Relaxed structures: Pnma Ni2Si(001) on P-6m2 WN(0001)

3 cells of Ni2Si(001) on 8 of WN(0001), with [100] along [1-100]; the film is strained by +2.6% and +0.3% in the plane and −1.0% along its normal. The learned potential PET-MAD placed the film on the substrate, for up to three pairs of terminations. DFT then relaxed up to 6 Å on each side of the interface, with the rest of the substrate held and the rest of the film rigid, and the same atoms of each slab alone.

The interface (32 N, 48 Ni, 24 Si and 32 W atoms), relaxed in r2SCAN+rVV10:
136
Lattice="0 4.9275 0 -11.3795 0 0 0 0 38.4" pbc="T T F"
N -11.373 1.647 6.981
N -8.528 1.647 6.981
N -5.683 1.647 6.981
N -2.838 1.647 6.981
N -9.951 4.111 6.981
N -7.106 4.111 6.981
N -4.261 4.111 6.981
N -1.416 4.111 6.981
W -11.374 0.004 8.111
W -8.529 0.004 8.111
W -5.684 0.004 8.111
W -2.84 0.004 8.111
W -9.952 2.468 8.111
W -7.107 2.468 8.111
W -4.262 2.468 8.111
W -1.417 2.468 8.111
N -11.377 1.645 9.648
N -8.532 1.645 9.648
N -5.687 1.645 9.648
N -2.842 1.645 9.648
N -9.955 4.109 9.648
N -7.11 4.109 9.648
N -4.265 4.109 9.648
N -1.42 4.109 9.648
W -11.378 0.002 11.019
W -8.533 0.002 11.019
W -5.688 0.002 11.019
W -2.844 0.002 11.019
W -9.956 2.466 11.019
W -7.111 2.466 11.019
W -4.266 2.466 11.019
W -1.421 2.466 11.019
N 0.001 1.656 12.432
N -9.944 4.108 12.428
N -1.434 4.108 12.429
N -8.524 1.645 12.455
N -5.689 1.639 12.455
N -2.854 1.645 12.457
N -7.104 4.107 12.458
N -4.275 4.107 12.459
W -8.524 0.006 13.86
W -5.691 0.003 13.906
W -2.855 0.006 13.861
W 0 0.007 13.894
W -7.102 2.431 13.949
W -9.936 2.464 13.86
W -1.443 2.464 13.862
W -4.277 2.43 13.95
N -11.378 1.659 15.15
N -9.948 4.116 15.153
N -1.431 4.117 15.155
N -8.529 1.664 15.309
N -5.69 1.656 15.334
N -2.85 1.665 15.312
N -7.131 4.057 15.321
N -4.248 4.059 15.321
W -8.657 4.886 16.65
W -10.077 2.461 16.7
W -1.295 2.464 16.701
W -5.69 4.837 16.684
W -2.721 4.887 16.652
W -7.22 2.501 17.022
W -4.15 2.504 17.021
W -11.377 4.921 17.704
Ni -9.223 1.229 18.698
Ni -5.683 1.243 18.713
Ni -2.15 1.232 18.698
Si -9.233 3.721 18.844
Si -2.139 3.723 18.846
Si -5.686 3.772 18.922
Ni -11.376 2.653 19.209
Ni -7.474 2.596 19.733
Ni -3.897 2.598 19.735
Ni -11.377 0.217 20.137
Ni -7.559 0.113 20.21
Ni -3.813 0.114 20.211
Si -9.465 1.368 20.909
Si -1.908 1.368 20.909
Si -5.686 1.346 20.958
Ni -9.502 3.678 21.154
Ni -1.871 3.678 21.154
Ni -5.686 3.685 21.257
Ni -11.376 1.988 22.007
Ni -7.586 1.95 22.098
Ni -3.787 1.95 22.098
Si -11.376 4.238 22.405
Si -7.606 4.229 22.403
Si -3.766 4.229 22.403
Ni -9.497 0.53 23.07
Ni -5.686 0.508 23.111
Ni -1.876 0.53 23.07
Ni -9.485 3.001 23.658
Ni -5.686 2.984 23.689
Ni -1.888 3.001 23.658
Si -11.376 1.761 24.322
Si -7.583 1.761 24.322
Si -3.79 1.761 24.322
Ni -11.376 4.41 24.688
Ni -7.583 4.41 24.688
Ni -3.79 4.41 24.688
Ni -9.479 1.187 25.514
Ni -5.686 1.187 25.514
Ni -1.893 1.187 25.514
Si -9.479 3.836 25.881
Si -5.686 3.836 25.881
Si -1.893 3.836 25.881
Ni -11.376 2.605 26.529
Ni -7.583 2.605 26.529
Ni -3.79 2.605 26.529
Ni -11.374 0.147 27.086
Ni -7.581 0.147 27.086
Ni -3.788 0.147 27.086
Si -9.476 1.327 27.815
Si -5.683 1.327 27.815
Si -1.89 1.327 27.815
Ni -9.477 3.657 28.133
Ni -5.684 3.657 28.133
Ni -1.891 3.657 28.133
Ni -11.375 1.953 28.943
Ni -7.581 1.953 28.943
Ni -3.788 1.953 28.943
Si -11.373 4.303 29.27
Si -7.58 4.303 29.27
Si -3.787 4.303 29.27
Ni -9.478 0.575 30.141
Ni -5.685 0.575 30.141
Ni -1.892 0.575 30.141
Ni -9.478 2.995 30.516
Ni -5.685 2.995 30.516
Ni -1.892 2.995 30.516
Si -11.374 1.799 31.218
Si -7.581 1.799 31.218
Si -3.788 1.799 31.218
Ni -11.373 4.355 31.422
Ni -7.58 4.355 31.422
Ni -3.787 4.355 31.422

The strained slab of Pnma Ni2Si(001) alone (48 Ni and 24 Si atoms), relaxed in r2SCAN+rVV10:
72
Lattice="0 4.9275 0 -11.3795 0 0 0 0 25.92" pbc="T T F"
Ni -9.477 1.122 6.62
Ni -5.684 1.121 6.62
Ni -1.891 1.122 6.62
Si -9.477 3.705 6.842
Si -5.684 3.705 6.842
Si -1.891 3.705 6.842
Ni -11.374 2.514 7.509
Ni -7.58 2.514 7.509
Ni -3.787 2.514 7.509
Ni -11.374 0.008 7.913
Ni -7.581 0.008 7.913
Ni -3.787 0.009 7.913
Si -9.477 1.281 8.768
Si -5.684 1.281 8.768
Si -1.891 1.281 8.768
Ni -9.477 3.605 9.122
Ni -5.684 3.605 9.122
Ni -1.891 3.605 9.122
Ni -11.374 1.922 9.912
Ni -7.581 1.922 9.912
Ni -3.788 1.922 9.912
Si -11.374 4.23 10.256
Si -7.581 4.23 10.256
Si -3.788 4.23 10.256
Ni -9.477 0.498 10.938
Ni -5.684 0.498 10.938
Ni -1.891 0.498 10.938
Ni -9.478 2.964 11.553
Ni -5.685 2.964 11.553
Ni -1.892 2.964 11.553
Si -11.375 1.734 12.181
Si -7.581 1.734 12.181
Si -3.788 1.734 12.181
Ni -11.374 4.383 12.548
Ni -7.581 4.383 12.548
Ni -3.788 4.383 12.548
Ni -9.478 1.161 13.373
Ni -5.685 1.161 13.373
Ni -1.891 1.161 13.373
Si -9.478 3.81 13.74
Si -5.685 3.81 13.74
Si -1.892 3.81 13.74
Ni -11.374 2.579 14.388
Ni -7.581 2.579 14.388
Ni -3.788 2.579 14.388
Ni -11.373 0.12 14.945
Ni -7.579 0.12 14.945
Ni -3.786 0.12 14.945
Si -9.475 1.301 15.674
Si -5.682 1.301 15.674
Si -1.889 1.301 15.674
Ni -9.475 3.631 15.992
Ni -5.682 3.631 15.992
Ni -1.889 3.631 15.992
Ni -11.373 1.926 16.802
Ni -7.58 1.926 16.802
Ni -3.787 1.926 16.802
Si -11.372 4.277 17.129
Si -7.579 4.277 17.129
Si -3.786 4.277 17.129
Ni -9.477 0.549 18
Ni -5.683 0.549 18
Ni -1.89 0.549 18
Ni -9.477 2.969 18.375
Ni -5.684 2.969 18.375
Ni -1.89 2.969 18.375
Si -11.373 1.773 19.077
Si -7.579 1.773 19.077
Si -3.786 1.773 19.077
Ni -11.372 4.329 19.281
Ni -7.578 4.329 19.281
Ni -3.785 4.329 19.281

The interface (32 N, 48 Ni, 24 Si and 32 W atoms), relaxed in r2SCAN+rVV10:
136
Lattice="0 4.9275 0 -11.3795 0 0 0 0 38.4" pbc="T T F"
N -11.373 1.647 6.939
N -8.528 1.647 6.939
N -5.683 1.647 6.939
N -2.838 1.647 6.939
N -9.951 4.111 6.939
N -7.106 4.111 6.939
N -4.261 4.111 6.939
N -1.416 4.111 6.939
W -11.374 0.004 8.069
W -8.529 0.004 8.069
W -5.684 0.004 8.069
W -2.84 0.004 8.069
W -9.952 2.468 8.069
W -7.107 2.468 8.069
W -4.262 2.468 8.069
W -1.417 2.468 8.069
N -11.377 1.645 9.607
N -8.532 1.645 9.607
N -5.687 1.645 9.607
N -2.842 1.645 9.607
N -9.955 4.109 9.607
N -7.11 4.109 9.607
N -4.265 4.109 9.607
N -1.42 4.109 9.607
W -11.378 0.002 10.977
W -8.533 0.002 10.977
W -5.688 0.002 10.977
W -2.844 0.002 10.977
W -9.956 2.466 10.977
W -7.111 2.466 10.977
W -4.266 2.466 10.977
W -1.421 2.466 10.977
N -11.363 1.646 12.416
N -8.533 1.642 12.414
N -5.703 1.645 12.416
N -2.844 1.647 12.389
N -9.949 4.109 12.408
N -7.118 4.109 12.408
N -4.282 4.108 12.39
N -1.406 4.108 12.39
W -11.36 0.005 13.829
W -5.706 0.005 13.829
W -4.278 2.458 13.81
W -1.409 2.458 13.81
W -8.533 0.015 13.864
W -2.844 0.005 13.857
W -9.94 2.437 13.909
W -7.127 2.437 13.909
N -2.844 1.664 15.09
N -4.272 4.109 15.105
N -1.416 4.109 15.105
N -11.374 1.664 15.259
N -8.534 1.673 15.345
N -5.693 1.664 15.259
N -9.969 4.078 15.278
N -7.098 4.077 15.278
W -4.141 2.532 16.647
W -1.547 2.532 16.647
W -5.582 4.893 16.617
W -0.106 4.893 16.617
W -8.533 4.857 16.672
W -10.027 2.481 16.956
W -7.04 2.481 16.957
W -2.844 4.835 17.8
Si -8.534 1.323 18.73
Si -5.032 1.338 18.651
Si -0.656 1.338 18.651
Ni -5.012 3.763 18.878
Ni -0.676 3.763 18.878
Ni -2.844 2.263 19.009
Ni -8.534 3.806 18.972
Ni -10.337 2.162 19.834
Ni -6.731 2.162 19.833
Si -2.845 4.23 20.166
Si -10.38 4.428 20.207
Si -6.689 4.427 20.207
Ni -4.739 0.669 20.776
Ni -0.951 0.669 20.775
Ni -8.534 0.665 20.887
Ni -4.731 3.141 21.384
Ni -0.959 3.141 21.384
Ni -8.534 3.143 21.474
Si -2.845 1.921 21.882
Si -10.446 1.907 22.083
Si -6.623 1.906 22.083
Ni -2.845 4.59 22.378
Ni -10.431 4.564 22.455
Ni -6.639 4.564 22.455
Ni -4.704 1.349 23.233
Ni -0.986 1.349 23.232
Ni -8.535 1.34 23.282
Si -8.535 3.997 23.632
Si -4.726 3.986 23.602
Si -0.964 3.986 23.602
Ni -10.431 2.757 24.26
Ni -6.638 2.757 24.26
Ni -2.845 2.757 24.26
Ni -10.431 0.293 24.866
Ni -6.638 0.293 24.866
Ni -2.845 0.293 24.866
Si -8.535 1.524 25.514
Si -4.742 1.524 25.514
Si -0.949 1.524 25.514
Ni -8.535 3.803 25.881
Ni -4.742 3.803 25.881
Ni -0.949 3.803 25.881
Ni -10.432 2.127 26.702
Ni -6.639 2.127 26.702
Ni -2.846 2.127 26.702
Si -10.431 4.423 27.04
Si -6.638 4.423 27.04
Si -2.845 4.423 27.04
Ni -8.537 0.736 27.731
Ni -4.743 0.736 27.731
Ni -0.95 0.736 27.731
Ni -8.535 3.194 28.325
Ni -4.742 3.194 28.325
Ni -0.949 3.194 28.325
Si -10.43 1.954 28.967
Si -6.637 1.954 28.967
Si -2.844 1.954 28.967
Ni -10.433 4.617 29.247
Ni -6.64 4.617 29.247
Ni -2.847 4.617 29.247
Ni -8.534 1.407 30.207
Ni -4.741 1.407 30.207
Ni -0.948 1.407 30.207
Si -8.535 4.066 30.711
Si -4.742 4.066 30.711
Si -0.949 4.066 30.711
Ni -10.432 2.818 31.031
Ni -6.639 2.818 31.031
Ni -2.846 2.818 31.031
Ni -10.43 0.382 31.465
Ni -6.637 0.382 31.465
Ni -2.844 0.382 31.465

The strained slab of Pnma Ni2Si(001) alone (48 Ni and 24 Si atoms), relaxed in r2SCAN+rVV10:
72
Lattice="0 4.9275 0 -11.3795 0 0 0 0 25.92" pbc="T T F"
Si -8.534 1.426 6.564
Si -4.741 1.426 6.564
Si -0.948 1.426 6.564
Ni -8.534 3.82 6.885
Ni -4.741 3.82 6.885
Ni -0.948 3.82 6.885
Ni -10.431 2.181 7.617
Ni -6.638 2.181 7.617
Ni -2.845 2.181 7.617
Si -10.431 4.482 7.928
Si -6.638 4.482 7.928
Si -2.845 4.482 7.928
Ni -8.534 0.678 8.696
Ni -4.741 0.678 8.696
Ni -0.948 0.678 8.696
Ni -8.534 3.121 9.277
Ni -4.741 3.121 9.277
Ni -0.948 3.121 9.277
Si -10.431 1.889 9.897
Si -6.638 1.889 9.897
Si -2.845 1.889 9.897
Ni -10.431 4.527 10.239
Ni -6.638 4.527 10.239
Ni -2.845 4.527 10.239
Ni -8.534 1.31 11.112
Ni -4.741 1.31 11.112
Ni -0.948 1.31 11.112
Si -8.534 3.968 11.455
Si -4.741 3.968 11.455
Si -0.948 3.968 11.455
Ni -10.431 2.732 12.105
Ni -6.638 2.732 12.105
Ni -2.845 2.732 12.105
Ni -10.431 0.269 12.711
Ni -6.638 0.269 12.711
Ni -2.845 0.269 12.711
Si -8.535 1.5 13.359
Si -4.742 1.5 13.359
Si -0.948 1.5 13.359
Ni -8.534 3.778 13.726
Ni -4.741 3.778 13.726
Ni -0.948 3.778 13.726
Ni -10.432 2.103 14.547
Ni -6.638 2.103 14.547
Ni -2.845 2.103 14.547
Si -10.431 4.399 14.885
Si -6.637 4.399 14.885
Si -2.844 4.399 14.885
Ni -8.536 0.712 15.576
Ni -4.743 0.712 15.576
Ni -0.95 0.712 15.576
Ni -8.535 3.17 16.17
Ni -4.742 3.17 16.17
Ni -0.949 3.17 16.17
Si -10.43 1.93 16.812
Si -6.637 1.93 16.812
Si -2.844 1.93 16.812
Ni -10.433 4.592 17.092
Ni -6.64 4.592 17.092
Ni -2.846 4.592 17.092
Ni -8.534 1.383 18.052
Ni -4.741 1.383 18.052
Ni -0.948 1.383 18.052
Si -8.535 4.041 18.556
Si -4.741 4.041 18.556
Si -0.948 4.041 18.556
Ni -10.432 2.794 18.876
Ni -6.639 2.794 18.876
Ni -2.845 2.794 18.876
Ni -10.43 0.358 19.31
Ni -6.637 0.358 19.31
Ni -2.844 0.358 19.31

The interface (32 N, 48 Ni, 24 Si and 32 W atoms), relaxed in r2SCAN+rVV10:
136
Lattice="0 4.9275 0 -11.3795 0 0 0 0 38.4" pbc="T T F"
N -11.373 1.647 6.964
N -8.528 1.647 6.964
N -5.683 1.647 6.964
N -2.838 1.647 6.964
N -9.951 4.111 6.964
N -7.106 4.111 6.964
N -4.261 4.111 6.964
N -1.416 4.111 6.964
W -11.374 0.004 8.093
W -8.529 0.004 8.093
W -5.684 0.004 8.093
W -2.84 0.004 8.093
W -9.952 2.468 8.093
W -7.107 2.468 8.093
W -4.262 2.468 8.093
W -1.417 2.468 8.093
N -11.377 1.645 9.631
N -8.532 1.645 9.631
N -5.687 1.645 9.631
N -2.842 1.645 9.631
N -9.955 4.109 9.631
N -7.11 4.109 9.631
N -4.265 4.109 9.631
N -1.42 4.109 9.631
W -11.378 0.002 11.001
W -8.533 0.002 11.001
W -5.688 0.002 11.001
W -2.844 0.002 11.001
W -9.956 2.466 11.001
W -7.111 2.466 11.001
W -4.266 2.466 11.001
W -1.421 2.466 11.001
N -11.37 1.639 12.439
N -8.541 1.639 12.439
N -5.694 1.646 12.426
N -2.838 1.645 12.426
N -9.956 4.107 12.443
N -4.266 4.115 12.399
N -7.126 4.107 12.451
N -1.406 4.107 12.451
W -5.714 0.006 13.837
W -2.818 0.006 13.837
W -4.266 2.426 13.828
W -11.376 0.002 13.893
W -8.535 0.002 13.893
W -7.112 2.45 13.873
W -1.421 2.45 13.874
W -9.956 2.479 13.986
N -5.697 1.645 15.222
N -2.835 1.645 15.223
N -4.266 4.075 15.153
N -8.494 1.654 15.256
N -0.038 1.654 15.256
N -7.097 4.071 15.309
N -1.435 4.071 15.309
N -9.956 4.15 15.264
W -5.595 0.018 16.63
W -2.938 0.017 16.63
W -0.017 0.04 16.75
W -4.266 2.419 16.655
W -8.515 0.04 16.75
W -7.175 2.439 16.834
W -1.357 2.438 16.835
W -9.955 2.293 17.605
Ni -9.955 4.802 18.744
Ni -6.458 4.794 18.725
Ni -2.072 4.794 18.725
Si -4.265 3.722 18.798
Si -8.149 3.474 19.013
Si -0.381 3.474 19.013
Ni -4.265 1.186 19.066
Ni -8.141 1.307 19.363
Ni -0.389 1.307 19.363
Ni -6.095 2.88 20.111
Ni -2.434 2.88 20.11
Ni -9.955 2.892 20.294
Si -6.113 0.773 20.702
Si -2.416 0.774 20.702
Si -9.954 0.725 20.776
Ni -4.265 4.338 21.12
Ni -7.987 4.363 21.176
Ni -0.543 4.363 21.176
Ni -4.264 1.879 21.78
Ni -8.051 1.893 21.872
Ni -0.478 1.893 21.872
Si -6.151 3.149 22.416
Si -2.378 3.149 22.416
Si -9.954 3.155 22.523
Ni -9.954 0.466 22.944
Ni -6.148 0.48 22.905
Ni -2.381 0.48 22.905
Ni -8.035 3.735 23.678
Ni -4.264 3.72 23.65
Ni -0.493 3.735 23.679
Si -8.057 1.098 24.059
Si -4.264 1.098 24.059
Si -0.471 1.098 24.059
Ni -9.954 2.329 24.708
Ni -6.161 2.329 24.708
Ni -2.368 2.329 24.708
Ni -9.954 4.793 25.314
Ni -6.161 4.793 25.314
Ni -2.368 4.793 25.314
Si -8.057 3.562 25.962
Si -4.264 3.562 25.962
Si -0.471 3.562 25.962
Ni -8.057 1.283 26.329
Ni -4.264 1.283 26.329
Ni -0.471 1.283 26.329
Ni -9.955 2.96 27.147
Ni -6.162 2.96 27.147
Ni -2.369 2.96 27.147
Si -9.954 0.672 27.54
Si -6.161 0.672 27.54
Si -2.368 0.672 27.54
Ni -8.059 4.376 28.168
Ni -4.266 4.376 28.168
Ni -0.472 4.376 28.168
Ni -8.059 1.907 28.722
Ni -4.266 1.907 28.722
Ni -0.473 1.907 28.722
Si -9.954 3.161 29.397
Si -6.161 3.161 29.397
Si -2.368 3.161 29.397
Ni -9.955 0.451 29.838
Ni -6.162 0.451 29.838
Ni -2.369 0.451 29.838
Ni -8.059 3.773 30.605
Ni -4.266 3.773 30.605
Ni -0.472 3.773 30.605
Si -8.058 1.189 30.974
Si -4.265 1.189 30.974
Si -0.472 1.189 30.974
Ni -9.955 2.335 31.446
Ni -6.161 2.335 31.446
Ni -2.368 2.335 31.446

The strained slab of Pnma Ni2Si(001) alone (48 Ni and 24 Si atoms), relaxed in r2SCAN+rVV10:
72
Lattice="0 4.9275 0 -11.3795 0 0 0 0 25.92" pbc="T T F"
Ni -9.954 4.838 6.529
Ni -6.161 4.838 6.529
Ni -2.368 4.838 6.529
Si -8.057 3.668 6.971
Si -4.264 3.668 6.971
Si -0.471 3.668 6.971
Ni -8.057 1.353 7.377
Ni -4.264 1.353 7.377
Ni -0.471 1.353 7.377
Ni -9.954 2.953 8.138
Ni -6.161 2.953 8.138
Ni -2.368 2.953 8.138
Si -9.954 0.738 8.569
Si -6.16 0.738 8.569
Si -2.367 0.738 8.569
Ni -8.057 4.397 9.229
Ni -4.264 4.397 9.229
Ni -0.47 4.397 9.229
Ni -8.057 1.945 9.815
Ni -4.264 1.945 9.815
Ni -0.471 1.945 9.815
Si -9.954 3.196 10.427
Si -6.161 3.196 10.427
Si -2.368 3.196 10.427
Ni -9.954 0.533 10.818
Ni -6.161 0.533 10.818
Ni -2.367 0.533 10.818
Ni -8.057 3.761 11.654
Ni -4.264 3.761 11.654
Ni -0.471 3.761 11.654
Si -8.057 1.113 12.008
Si -4.264 1.113 12.008
Si -0.471 1.113 12.008
Ni -9.954 2.345 12.656
Ni -6.16 2.345 12.656
Ni -2.367 2.345 12.656
Ni -9.954 4.808 13.262
Ni -6.16 4.808 13.262
Ni -2.367 4.808 13.262
Si -8.057 3.577 13.911
Si -4.264 3.577 13.911
Si -0.471 3.577 13.911
Ni -8.057 1.299 14.277
Ni -4.264 1.299 14.277
Ni -0.471 1.299 14.277
Ni -9.955 2.976 15.095
Ni -6.162 2.976 15.095
Ni -2.369 2.976 15.095
Si -9.954 0.688 15.488
Si -6.161 0.688 15.488
Si -2.368 0.688 15.488
Ni -8.059 4.392 16.116
Ni -4.265 4.392 16.116
Ni -0.472 4.392 16.116
Ni -8.059 1.922 16.67
Ni -4.266 1.922 16.67
Ni -0.473 1.922 16.67
Si -9.954 3.176 17.345
Si -6.161 3.176 17.345
Si -2.368 3.176 17.345
Ni -9.955 0.466 17.786
Ni -6.162 0.466 17.786
Ni -2.368 0.466 17.786
Ni -8.059 3.789 18.553
Ni -4.265 3.789 18.553
Ni -0.472 3.789 18.553
Si -8.058 1.204 18.922
Si -4.264 1.204 18.922
Si -0.471 1.204 18.922
Ni -9.954 2.35 19.394
Ni -6.161 2.35 19.394
Ni -2.368 2.35 19.394
